Relaxed point defects in CdAlSbSe (R3m)

Each is one defect in a periodic cell, named by the atoms that it adds and removes. Nearby atoms may have rearranged, and its site needn't be the most stable one. Unless it was free, the lattice is the bulk crystal's, which may come from another functional.

Ir in place of one Cd atom (Al12Cd11IrSb12Se12, charge +1, atomic moments summing to 1.5 μB), loosely relaxed in r2SCAN:
48
Lattice="-8.6993 2.5113 -7.0821 -2.1748 -8.7895 -7.0821 -10.8742 1.2556 7.0821" pbc="T T T"
Al -10.865 -3.822 -10.789
Sb -13.048 -5.026 -9.89
Sb -8.706 -5.026 -9.84
Cd -10.874 -1.321 -7.154
Cd -13.03 -5.036 -7.092
Cd -4.362 -5.024 -7.083
Cd -6.536 -1.263 -7.086
Cd -8.775 -5.067 -7.041
Cd -17.326 -5.03 -7.043
Ir -8.75 2.483 -6.897
Se -10.803 1.301 -6.256
Se -6.545 -6.281 -6.089
Se -17.407 -2.516 -6.062
Se -13.054 -2.512 -6.098
Se -8.713 -2.527 -6.089
Se -15.166 -6.306 -5.991
Se -10.942 -6.317 -5.934
Al -6.526 -6.273 -3.665
Al -13.041 -2.505 -3.673
Al -8.696 -2.516 -3.664
Al -4.354 -2.513 -3.703
Al -15.212 1.259 -3.674
Al -10.83 1.282 -3.744
Al -6.571 1.293 -3.71
Al -17.404 -2.514 -3.639
Al -15.233 -6.26 -3.547
Al -10.854 -6.267 -3.476
Sb -2.193 -3.802 -2.85
Sb -4.393 0.002 -2.851
Sb -6.52 -3.765 -2.802
Sb -15.216 -3.73 -2.766
Sb -17.364 -0.01 -2.77
Sb -13.01 0.021 -2.845
Sb -8.703 0.003 -2.81
Sb -8.662 -7.555 -2.738
Sb -10.873 -3.725 -2.737
Cd -4.411 0.035 -0.073
Cd -6.534 -3.77 -0.023
Cd -10.847 -3.703 0.04
Cd -13.006 0.026 -0.043
Cd -8.705 0.026 -0.013
Se -13.036 -5.181 0.892
Se -17.531 2.604 0.887
Se -6.532 -1.256 0.984
Se -15.202 -1.24 0.962
Se -10.871 -1.192 1.089
Al -10.863 -1.269 3.533
Sb -10.901 1.242 4.618

Ir in place of one Cd atom (Al12Cd11IrSb12Se12, charge +3), loosely relaxed in r2SCAN:
48
Lattice="-8.6993 2.5113 -7.0821 -2.1748 -8.7895 -7.0821 -10.8742 1.2556 7.0821" pbc="T T T"
Al -10.833 -3.874 -10.813
Sb -13.05 -5.032 -9.888
Sb -8.687 -5.032 -9.822
Cd -10.896 -1.405 -7.181
Cd -4.378 -5.054 -7.081
Cd -17.291 -4.999 -7.057
Cd -13.045 -5.044 -7.089
Cd -6.562 -1.295 -7.088
Cd -8.78 -5.09 -7.027
Ir -8.81 2.442 -6.881
Se -10.806 1.263 -6.229
Se -6.545 -6.308 -6.099
Se -13.069 -2.527 -6.1
Se -8.725 -2.546 -6.097
Se -15.171 -6.321 -5.99
Se -10.952 -6.335 -5.964
Se -17.398 -2.524 -6.044
Al -6.51 -6.273 -3.684
Al -13.019 -2.493 -3.688
Al -8.673 -2.531 -3.683
Al -4.358 -2.529 -3.73
Al -15.183 1.249 -3.69
Al -10.808 1.271 -3.715
Al -6.587 1.316 -3.726
Al -15.241 -6.228 -3.565
Al -17.381 -2.521 -3.631
Al -10.799 -6.25 -3.542
Sb -2.201 -3.819 -2.882
Sb -4.394 -0.018 -2.881
Sb -6.521 -3.783 -2.796
Sb -15.191 -3.733 -2.755
Sb -17.344 -0.017 -2.76
Sb -13.006 0.012 -2.823
Sb -8.693 -0.028 -2.798
Sb -8.663 -7.575 -2.742
Sb -10.88 -3.739 -2.737
Cd -4.466 0.032 -0.098
Cd -6.534 -3.783 -0.022
Cd -10.791 -3.702 0.031
Cd -13.02 0.007 -0.026
Cd -8.704 -0.002 -0.003
Se -12.977 -5.281 0.853
Se -17.596 2.678 0.854
Se -15.217 -1.263 0.95
Se -6.533 -1.281 0.98
Se -10.874 -1.203 1.092
Al -10.827 -1.318 3.516
Sb -10.898 1.229 4.688

Ir in place of one Cd atom (Al12Cd11IrSb12Se12, charge -1, atomic moments summing to 1.5 μB), loosely relaxed in r2SCAN:
48
Lattice="-8.6993 2.5113 -7.0821 -2.1748 -8.7895 -7.0821 -10.8742 1.2556 7.0821" pbc="T T T"
Ir -10.709 -6.18 -13.904
Al -10.903 -3.766 -10.797
Sb -13.057 -5.027 -9.882
Sb -8.734 -5.043 -9.902
Cd -17.419 -5.089 -7.069
Cd -8.76 -5.056 -7.105
Cd -13.052 -5.02 -7.091
Cd -10.854 -1.164 -7.085
Se -10.656 1.383 -6.182
Se -6.558 -6.282 -6.097
Se -17.442 -2.536 -6.104
Se -13.048 -2.491 -6.093
Se -8.721 -2.536 -6.097
Se -15.201 -6.286 -6.023
Se -10.923 -6.306 -6.012
Al -10.845 1.272 -3.751
Al -6.543 -6.289 -3.67
Al -17.424 -2.526 -3.675
Al -13.066 -2.513 -3.661
Al -8.718 -2.521 -3.67
Al -4.338 -2.504 -3.655
Al -15.234 1.242 -3.661
Al -6.539 1.231 -3.716
Al -15.157 -6.324 -3.568
Al -10.952 -6.322 -3.554
Sb -8.706 -7.545 -2.777
Sb -15.244 -3.768 -2.795
Sb -10.887 -3.766 -2.776
Sb -6.529 -3.769 -2.803
Sb -2.169 -3.773 -2.793
Sb -17.408 -0.017 -2.794
Sb -13.021 0.017 -2.826
Sb -8.705 -0.003 -2.798
Sb -4.355 0.008 -2.791
Cd -10.943 -3.753 0.014
Cd -6.552 -3.782 -0.016
Cd -15.256 -3.726 -0.012
Cd -17.382 -0.045 -0.012
Cd -13.001 0.027 -0.031
Cd -8.699 -0.001 -0.01
Cd -4.263 -0.026 -0.001
Se -13.142 -5.06 0.931
Se -17.479 2.453 0.929
Se -6.507 -1.262 0.989
Se -15.187 -1.232 0.999
Se -10.869 -1.232 1.059
Al -10.878 -1.173 3.514
Sb -10.879 1.254 4.663

Ir in place of one Cd atom (Al12Cd11IrSb12Se12, charge -3), relaxed in r2SCAN:
48
Lattice="-8.6993 2.5113 -7.0821 -2.1748 -8.7895 -7.0821 -10.8742 1.2556 7.0821" pbc="T T T"
Ir -10.936 -6.299 -13.85
Al -10.862 -3.772 -10.829
Sb -13.03 -5.032 -9.894
Sb -8.701 -5.026 -9.878
Cd -13.016 -5.035 -7.108
Cd -8.669 -5.008 -7.086
Cd -15.252 -1.269 -7.077
Cd -10.898 -1.184 -7.078
Cd -17.428 -5.116 -7.015
Se -6.499 -6.29 -6.084
Se -17.422 -2.523 -6.073
Se -13.072 -2.531 -6.058
Se -8.696 -2.485 -6.086
Se -10.767 1.308 -6.121
Se -15.158 -6.283 -6.045
Se -10.85 -6.264 -6.045
Al -6.536 -6.302 -3.658
Al -8.723 -2.513 -3.661
Al -10.879 1.248 -3.722
Al -6.518 1.263 -3.744
Al -15.091 -6.38 -3.584
Al -11.01 -6.356 -3.572
Al -17.385 -2.502 -3.639
Al -13.074 -2.548 -3.621
Al -4.328 -2.503 -3.642
Al -15.269 1.252 -3.62
Sb -8.721 -7.526 -2.754
Sb -15.234 -3.819 -2.752
Sb -10.876 -3.791 -2.755
Sb -6.525 -3.769 -2.792
Sb -2.148 -3.771 -2.79
Sb -13.069 -0.011 -2.789
Sb -8.693 0.017 -2.809
Sb -4.337 0.018 -2.788
Sb -17.449 0.018 -2.749
Cd -4.285 -0.058 0.006
Cd -13.028 0.012 0.004
Cd -8.688 0.036 -0.024
Cd -15.095 -3.797 0.053
Cd -10.959 -3.731 0.063
Cd -17.36 0.131 0.058
Se -13.011 -5.206 0.942
Se -17.559 2.639 0.948
Se -6.546 -1.263 1.024
Se -15.207 -1.246 1.012
Se -10.844 -1.189 1.043
Al -10.895 -1.086 3.504
Sb -10.878 1.259 4.777

Ir in place of one Cd atom (Al12Cd11IrSb12Se12, charge -2, atomic moments summing to 0.7 μB), loosely relaxed in r2SCAN:
48
Lattice="-8.6993 2.5113 -7.0821 -2.1748 -8.7895 -7.0821 -10.8742 1.2556 7.0821" pbc="T T T"
Al -10.869 -3.774 -10.844
Sb -13.028 -5.038 -9.895
Sb -8.712 -5.031 -9.88
Cd -13.013 -5.046 -7.102
Cd -8.695 -5.022 -7.083
Cd -15.246 -1.266 -7.077
Cd -10.895 -1.239 -7.087
Cd -17.391 -5.104 -7.004
Ir -8.777 2.484 -6.778
Se -10.819 1.278 -6.171
Se -6.511 -6.283 -6.083
Se -17.417 -2.521 -6.071
Se -13.073 -2.539 -6.062
Se -8.694 -2.499 -6.086
Se -15.144 -6.293 -6.001
Se -10.865 -6.273 -5.997
Al -6.529 1.262 -3.762
Al -6.529 -6.295 -3.657
Al -8.713 -2.509 -3.66
Al -4.331 -2.503 -3.652
Al -10.885 1.247 -3.747
Al -17.397 -2.508 -3.642
Al -13.064 -2.538 -3.627
Al -15.252 1.257 -3.628
Al -15.129 -6.34 -3.545
Al -10.958 -6.328 -3.524
Sb -6.521 -3.767 -2.791
Sb -2.163 -3.788 -2.8
Sb -13.051 -0.001 -2.794
Sb -8.701 0.022 -2.812
Sb -4.362 0.017 -2.801
Sb -8.693 -7.532 -2.735
Sb -15.235 -3.787 -2.744
Sb -10.867 -3.766 -2.738
Sb -17.418 0.003 -2.743
Cd -13.015 0.019 0.003
Cd -8.694 0.044 -0.02
Cd -4.33 -0.029 -0.006
Cd -15.129 -3.781 0.054
Cd -10.931 -3.707 0.073
Cd -17.361 0.095 0.056
Se -13.015 -5.176 0.9
Se -17.535 2.622 0.9
Se -6.552 -1.26 1.019
Se -15.196 -1.241 1.007
Se -10.844 -1.173 1.083
Al -10.878 -1.143 3.539
Sb -10.874 1.257 4.737

Ir in place of one Cd atom (Al12Cd11IrSb12Se12, atomic moments summing to 2.2 μB), loosely relaxed in r2SCAN:
48
Lattice="-8.6993 2.5113 -7.0821 -2.1748 -8.7895 -7.0821 -10.8742 1.2556 7.0821" pbc="T T T"
Al -10.876 -3.802 -10.767
Sb -13.051 -5.026 -9.87
Sb -8.703 -5.023 -9.85
Cd -17.398 -5.03 -7.066
Cd -13.044 -5.019 -7.087
Cd -8.738 -5.044 -7.064
Cd -10.86 -1.25 -7.126
Ir -8.721 2.501 -6.955
Se -10.779 1.312 -6.151
Se -6.533 -6.281 -6.085
Se -17.404 -2.513 -6.067
Se -13.041 -2.497 -6.087
Se -8.706 -2.517 -6.085
Se -15.208 -6.283 -6.036
Se -10.914 -6.3 -6.009
Al -6.529 -6.282 -3.658
Al -13.048 -2.508 -3.658
Al -8.705 -2.516 -3.659
Al -4.353 -2.512 -3.678
Al -15.221 1.255 -3.658
Al -10.854 1.266 -3.693
Al -6.557 1.274 -3.685
Al -15.204 -6.289 -3.596
Al -10.901 -6.294 -3.563
Al -17.401 -2.512 -3.638
Sb -8.689 -7.541 -2.766
Sb -15.218 -3.758 -2.779
Sb -10.876 -3.755 -2.767
Sb -6.524 -3.768 -2.796
Sb -2.181 -3.786 -2.826
Sb -17.39 0.001 -2.779
Sb -13.029 0.012 -2.81
Sb -8.702 -0.002 -2.789
Sb -4.371 0.004 -2.825
Cd -15.21 -3.78 -0.005
Cd -10.882 -3.76 0.015
Cd -6.529 -3.768 -0.016
Cd -17.404 0.022 -0.006
Cd -13.02 0.019 -0.02
Cd -8.697 0.005 -0.005
Cd -4.34 0.01 -0.043
Se -13.049 -5.165 0.947
Se -17.524 2.585 0.948
Se -6.511 -1.254 0.995
Se -15.215 -1.248 0.98
Se -10.873 -1.237 1.046
Al -10.874 -1.23 3.486
Sb -10.887 1.25 4.526

Ir in place of one Cd atom (Al12Cd11IrSb12Se12, charge +2, atomic moments summing to 0.8 μB), loosely relaxed in r2SCAN:
48
Lattice="-8.6993 2.5113 -7.0821 -2.1748 -8.7895 -7.0821 -10.8742 1.2556 7.0821" pbc="T T T"
Ir -10.887 -6.283 -13.947
Al -10.872 -3.82 -10.801
Sb -13.055 -5.001 -9.861
Sb -8.715 -5.031 -9.862
Cd -8.8 -5.081 -7.062
Cd -17.323 -5.034 -7.051
Cd -13.04 -5.004 -7.066
Cd -4.432 -4.989 -7.093
Cd -10.859 -1.305 -7.14
Cd -6.539 -1.337 -7.094
Se -10.737 1.336 -6.187
Se -6.569 -6.28 -6.087
Se -17.431 -2.528 -6.074
Se -13.049 -2.479 -6.09
Se -8.723 -2.548 -6.087
Se -15.168 -6.294 -5.972
Se -10.958 -6.326 -5.951
Al -6.524 -6.262 -3.668
Al -17.409 -2.517 -3.658
Al -13.03 -2.477 -3.673
Al -8.685 -2.523 -3.668
Al -4.349 -2.51 -3.696
Al -15.189 1.255 -3.673
Al -10.793 1.302 -3.684
Al -6.572 1.286 -3.722
Al -15.221 -6.226 -3.533
Al -10.815 -6.245 -3.516
Sb -6.521 -3.766 -2.788
Sb -2.186 -3.787 -2.842
Sb -15.215 -3.704 -2.769
Sb -17.344 -0.023 -2.769
Sb -12.993 0.035 -2.817
Sb -8.685 -0.02 -2.779
Sb -4.378 0.001 -2.842
Sb -8.664 -7.562 -2.738
Sb -10.883 -3.724 -2.734
Cd -4.387 0.038 -0.058
Cd -6.546 -3.777 -0.013
Cd -10.851 -3.696 0.034
Cd -12.993 0.037 -0.016
Cd -8.684 -0.001 0.017
Se -13.099 -5.184 0.859
Se -17.566 2.553 0.856
Se -6.499 -1.269 0.992
Se -15.192 -1.234 0.975
Se -10.864 -1.198 1.108
Al -10.828 -1.274 3.547
Sb -10.874 1.262 4.673

Ir in place of one Cd atom (Al12Cd11IrSb12Se12, charge +2, atomic moments summing to 0.8 μB), relaxed in HSE06:
48
Lattice="-8.6993 2.5113 -7.0821 -2.1748 -8.7895 -7.0821 -10.8742 1.2556 7.0821" pbc="T T T"
Ir -10.875 -6.277 -13.959
Al -10.874 -3.828 -10.796
Sb -13.055 -5.003 -9.854
Sb -8.714 -5.032 -9.854
Cd -8.794 -5.077 -7.058
Cd -17.324 -5.025 -7.051
Cd -13.041 -5.006 -7.062
Cd -4.439 -4.987 -7.099
Cd -10.854 -1.307 -7.142
Cd -6.542 -1.345 -7.099
Se -10.716 1.351 -6.2
Se -6.567 -6.279 -6.089
Se -17.424 -2.524 -6.075
Se -13.044 -2.48 -6.096
Se -8.723 -2.546 -6.088
Se -15.175 -6.294 -5.977
Se -10.955 -6.324 -5.951
Al -6.525 -6.263 -3.665
Al -17.409 -2.515 -3.655
Al -13.031 -2.479 -3.675
Al -8.685 -2.521 -3.665
Al -4.351 -2.51 -3.698
Al -15.187 1.255 -3.675
Al -10.793 1.304 -3.687
Al -6.58 1.285 -3.717
Al -15.224 -6.23 -3.534
Al -10.814 -6.244 -3.512
Sb -6.517 -3.764 -2.785
Sb -2.19 -3.794 -2.838
Sb -15.214 -3.708 -2.767
Sb -17.344 -0.017 -2.768
Sb -12.99 0.034 -2.812
Sb -8.689 -0.017 -2.772
Sb -4.381 0.004 -2.838
Sb -8.663 -7.564 -2.731
Sb -10.884 -3.721 -2.729
Cd -4.388 0.044 -0.061
Cd -6.539 -3.773 -0.013
Cd -10.845 -3.702 0.033
Cd -12.994 0.034 -0.015
Cd -8.684 0.001 0.019
Se -13.111 -5.192 0.854
Se -17.578 2.547 0.851
Se -6.498 -1.265 0.985
Se -15.196 -1.237 0.967
Se -10.865 -1.204 1.103
Al -10.836 -1.278 3.546
Sb -10.872 1.259 4.681

Ir in place of one Cd atom (Al12Cd11IrSb12Se12, charge +1, atomic moments summing to 1.5 μB), loosely relaxed in HSE06:
48
Lattice="-8.6993 2.5113 -7.0821 -2.1748 -8.7895 -7.0821 -10.8742 1.2556 7.0821" pbc="T T T"
Al -10.873 -3.832 -10.795
Sb -13.046 -5.028 -9.877
Sb -8.71 -5.027 -9.838
Cd -10.87 -1.322 -7.154
Cd -13.033 -5.036 -7.086
Cd -4.37 -5.022 -7.088
Cd -6.536 -1.272 -7.089
Cd -8.769 -5.062 -7.04
Cd -17.324 -5.021 -7.047
Ir -8.732 2.493 -6.886
Se -10.789 1.308 -6.272
Se -6.545 -6.281 -6.09
Se -17.402 -2.514 -6.063
Se -13.05 -2.512 -6.102
Se -8.713 -2.526 -6.091
Se -15.173 -6.307 -5.994
Se -10.939 -6.315 -5.942
Al -6.527 -6.276 -3.661
Al -13.041 -2.504 -3.674
Al -8.699 -2.513 -3.662
Al -4.357 -2.515 -3.701
Al -15.214 1.257 -3.674
Al -10.829 1.284 -3.749
Al -6.583 1.292 -3.715
Al -17.406 -2.515 -3.636
Al -15.233 -6.267 -3.546
Al -10.86 -6.271 -3.48
Sb -6.52 -3.763 -2.795
Sb -2.195 -3.811 -2.846
Sb -15.213 -3.737 -2.768
Sb -17.37 -0.006 -2.769
Sb -13.006 0.026 -2.842
Sb -8.705 0.007 -2.797
Sb -4.4 0.007 -2.849
Sb -8.664 -7.555 -2.735
Sb -10.874 -3.727 -2.735
Cd -4.408 0.039 -0.073
Cd -6.528 -3.767 -0.018
Cd -10.838 -3.706 0.036
Cd -13.009 0.023 -0.042
Cd -8.706 0.023 -0.006
Se -13.041 -5.167 0.877
Se -17.522 2.594 0.872
Se -6.528 -1.254 0.979
Se -15.206 -1.243 0.959
Se -10.875 -1.198 1.085
Al -10.87 -1.268 3.533
Sb -10.895 1.241 4.641

Ir in place of one Cd atom (Al12Cd11IrSb12Se12, atomic moments summing to 2.3 μB), relaxed in HSE06:
48
Lattice="-8.6993 2.5113 -7.0821 -2.1748 -8.7895 -7.0821 -10.8742 1.2556 7.0821" pbc="T T T"
Ir -10.887 -6.284 -14.055
Al -10.878 -3.803 -10.767
Sb -13.051 -5.025 -9.872
Sb -8.705 -5.025 -9.856
Cd -17.402 -5.027 -7.067
Cd -13.046 -5.021 -7.084
Cd -8.731 -5.039 -7.066
Cd -10.857 -1.244 -7.12
Se -10.775 1.314 -6.151
Se -6.531 -6.28 -6.082
Se -17.402 -2.512 -6.068
Se -13.039 -2.499 -6.086
Se -8.705 -2.514 -6.082
Se -15.215 -6.284 -6.039
Se -10.907 -6.296 -6.017
Al -6.532 -6.282 -3.651
Al -13.049 -2.51 -3.653
Al -8.707 -2.516 -3.651
Al -4.354 -2.513 -3.671
Al -15.222 1.255 -3.653
Al -10.853 1.268 -3.694
Al -6.558 1.272 -3.684
Al -15.203 -6.294 -3.596
Al -10.905 -6.297 -3.567
Al -17.403 -2.513 -3.636
Sb -8.695 -7.54 -2.768
Sb -15.22 -3.763 -2.783
Sb -10.877 -3.761 -2.768
Sb -6.524 -3.767 -2.795
Sb -2.18 -3.787 -2.823
Sb -17.393 0.002 -2.783
Sb -13.028 0.011 -2.812
Sb -8.703 -0.001 -2.79
Sb -4.37 0.006 -2.823
Cd -15.21 -3.782 -0.006
Cd -10.882 -3.765 0.015
Cd -6.524 -3.765 -0.013
Cd -17.406 0.023 -0.006
Cd -13.024 0.016 -0.02
Cd -8.699 0.005 -0.002
Cd -4.333 0.01 -0.038
Se -13.049 -5.157 0.946
Se -17.518 2.581 0.947
Se -15.219 -1.251 0.982
Se -6.51 -1.251 0.996
Se -10.876 -1.243 1.043
Al -10.877 -1.229 3.487
Sb -10.883 1.251 4.52

Ir in place of one Cd atom (Al12Cd11IrSb12Se12, charge -1, atomic moments summing to 1.5 μB), relaxed in HSE06:
48
Lattice="-8.6993 2.5113 -7.0821 -2.1748 -8.7895 -7.0821 -10.8742 1.2556 7.0821" pbc="T T T"
Ir -10.692 -6.17 -13.917
Al -10.906 -3.765 -10.799
Sb -13.058 -5.024 -9.882
Sb -8.737 -5.044 -9.912
Cd -17.429 -5.089 -7.068
Cd -8.759 -5.055 -7.111
Cd -13.053 -5.018 -7.091
Cd -10.846 -1.153 -7.082
Se -10.658 1.381 -6.169
Se -6.562 -6.281 -6.093
Se -17.44 -2.535 -6.108
Se -13.041 -2.488 -6.093
Se -8.722 -2.54 -6.093
Se -15.205 -6.286 -6.024
Se -10.92 -6.303 -6.021
Al -6.547 -6.288 -3.662
Al -17.425 -2.527 -3.676
Al -13.065 -2.513 -3.657
Al -8.72 -2.525 -3.662
Al -4.341 -2.506 -3.651
Al -15.234 1.243 -3.657
Al -6.539 1.227 -3.718
Al -10.845 1.273 -3.744
Al -15.151 -6.329 -3.564
Al -10.955 -6.324 -3.559
Sb -8.712 -7.545 -2.778
Sb -15.244 -3.769 -2.801
Sb -10.89 -3.771 -2.777
Sb -6.529 -3.769 -2.802
Sb -2.168 -3.771 -2.789
Sb -17.411 -0.016 -2.801
Sb -13.021 0.017 -2.825
Sb -8.705 -0.006 -2.8
Sb -4.351 0.008 -2.789
Cd -10.948 -3.76 0.014
Cd -6.547 -3.779 -0.014
Cd -15.262 -3.733 -0.02
Cd -17.39 -0.046 -0.02
Cd -13.004 0.025 -0.027
Cd -8.699 -0.004 -0.009
Cd -4.248 -0.024 0.001
Se -13.145 -5.048 0.932
Se -17.471 2.445 0.93
Se -6.501 -1.259 0.989
Se -15.198 -1.239 0.997
Se -10.87 -1.235 1.058
Al -10.881 -1.166 3.518
Sb -10.868 1.259 4.665

Ir in place of one Cd atom (Al12Cd11IrSb12Se12, charge +3), relaxed in HSE06:
48
Lattice="-8.6993 2.5113 -7.0821 -2.1748 -8.7895 -7.0821 -10.8742 1.2556 7.0821" pbc="T T T"
Al -10.833 -3.89 -10.802
Sb -13.055 -5.027 -9.878
Sb -8.681 -5.029 -9.809
Cd -10.892 -1.416 -7.193
Cd -4.391 -5.052 -7.092
Cd -17.284 -4.988 -7.059
Cd -13.045 -5.043 -7.087
Cd -6.566 -1.303 -7.095
Cd -8.775 -5.084 -7.023
Ir -8.818 2.44 -6.882
Se -10.796 1.269 -6.229
Se -6.545 -6.31 -6.103
Se -13.064 -2.525 -6.109
Se -8.726 -2.541 -6.099
Se -15.175 -6.322 -5.992
Se -10.95 -6.335 -5.969
Se -17.392 -2.522 -6.046
Al -6.515 -6.273 -3.683
Al -13.018 -2.495 -3.691
Al -8.673 -2.534 -3.681
Al -4.363 -2.534 -3.733
Al -15.181 1.248 -3.69
Al -10.805 1.277 -3.704
Al -6.601 1.325 -3.719
Al -15.245 -6.225 -3.562
Al -17.38 -2.519 -3.628
Al -10.789 -6.245 -3.545
Sb -2.203 -3.828 -2.887
Sb -4.403 -0.015 -2.889
Sb -6.52 -3.784 -2.789
Sb -15.188 -3.727 -2.754
Sb -17.336 -0.014 -2.755
Sb -13.001 0.011 -2.821
Sb -8.696 -0.032 -2.793
Sb -8.664 -7.581 -2.731
Sb -10.883 -3.736 -2.727
Cd -4.474 0.039 -0.109
Cd -6.528 -3.78 -0.022
Cd -10.773 -3.7 0.026
Cd -13.023 0.005 -0.027
Cd -8.703 -0.004 -0.001
Se -12.972 -5.31 0.846
Se -17.619 2.697 0.847
Se -15.222 -1.266 0.942
Se -6.528 -1.28 0.974
Se -10.877 -1.207 1.089
Al -10.828 -1.325 3.518
Sb -10.893 1.231 4.707

Ir in place of one Cd atom (Al12Cd11IrSb12Se12, charge -3), relaxed in HSE06:
48
Lattice="-8.6993 2.5113 -7.0821 -2.1748 -8.7895 -7.0821 -10.8742 1.2556 7.0821" pbc="T T T"
Al -10.863 -3.773 -10.834
Sb -13.027 -5.031 -9.897
Sb -8.702 -5.026 -9.883
Cd -13.022 -5.036 -7.104
Cd -8.672 -5.008 -7.089
Cd -15.248 -1.268 -7.074
Cd -10.886 -1.171 -7.075
Cd -17.445 -5.114 -7.016
Ir -8.763 2.489 -6.811
Se -6.503 -6.287 -6.078
Se -17.418 -2.521 -6.067
Se -13.067 -2.528 -6.061
Se -8.695 -2.49 -6.08
Se -10.76 1.313 -6.123
Se -15.173 -6.281 -6.044
Se -10.853 -6.267 -6.046
Al -8.722 -2.511 -3.652
Al -10.876 1.251 -3.728
Al -6.52 1.263 -3.747
Al -15.094 -6.377 -3.578
Al -11.006 -6.353 -3.567
Al -6.536 -6.302 -3.649
Al -17.386 -2.503 -3.629
Al -13.074 -2.546 -3.619
Al -4.323 -2.501 -3.638
Al -15.264 1.251 -3.619
Sb -8.723 -7.527 -2.754
Sb -15.23 -3.821 -2.751
Sb -10.878 -3.791 -2.755
Sb -6.522 -3.768 -2.792
Sb -2.146 -3.774 -2.788
Sb -13.064 -0.01 -2.79
Sb -8.693 0.02 -2.813
Sb -4.337 0.022 -2.787
Sb -17.446 0.023 -2.749
Cd -4.269 -0.053 0.008
Cd -13.032 0.012 0.009
Cd -8.694 0.03 -0.02
Cd -15.086 -3.808 0.058
Cd -10.965 -3.748 0.063
Cd -17.365 0.144 0.062
Se -13.009 -5.222 0.938
Se -17.572 2.648 0.945
Se -6.543 -1.261 1.021
Se -15.211 -1.249 1.013
Se -10.851 -1.203 1.043
Al -10.895 -1.092 3.51
Sb -10.874 1.26 4.761

Ir in place of one Cd atom (Al12Cd11IrSb12Se12, charge -2, atomic moments summing to 0.7 μB), relaxed in HSE06:
48
Lattice="-8.6993 2.5113 -7.0821 -2.1748 -8.7895 -7.0821 -10.8742 1.2556 7.0821" pbc="T T T"
Al -10.87 -3.771 -10.842
Sb -13.028 -5.036 -9.9
Sb -8.713 -5.031 -9.887
Cd -13.018 -5.045 -7.102
Cd -8.696 -5.022 -7.088
Cd -15.241 -1.264 -7.076
Cd -10.883 -1.226 -7.085
Cd -17.405 -5.097 -7.011
Ir -8.774 2.487 -6.789
Se -10.817 1.28 -6.163
Se -6.515 -6.281 -6.078
Se -17.413 -2.52 -6.068
Se -13.066 -2.536 -6.064
Se -8.694 -2.503 -6.08
Se -15.158 -6.29 -6.005
Se -10.869 -6.275 -6.003
Al -6.528 1.26 -3.761
Al -8.713 -2.51 -3.651
Al -10.885 1.248 -3.747
Al -6.53 -6.294 -3.648
Al -17.397 -2.51 -3.635
Al -13.064 -2.537 -3.624
Al -4.329 -2.502 -3.646
Al -15.251 1.254 -3.625
Al -15.121 -6.345 -3.543
Al -10.964 -6.332 -3.525
Sb -6.519 -3.766 -2.789
Sb -2.159 -3.783 -2.798
Sb -13.049 -0.002 -2.793
Sb -8.701 0.022 -2.818
Sb -4.357 0.019 -2.799
Sb -8.698 -7.532 -2.741
Sb -15.232 -3.791 -2.749
Sb -10.87 -3.769 -2.743
Sb -17.419 0.005 -2.748
Cd -13.018 0.018 0.007
Cd -8.698 0.038 -0.02
Cd -4.315 -0.024 -0.004
Cd -15.128 -3.79 0.05
Cd -10.932 -3.724 0.067
Cd -17.367 0.1 0.051
Se -13.017 -5.172 0.905
Se -17.532 2.617 0.905
Se -6.548 -1.257 1.017
Se -15.203 -1.245 1.007
Se -10.849 -1.188 1.077
Al -10.878 -1.133 3.541
Sb -10.868 1.26 4.743
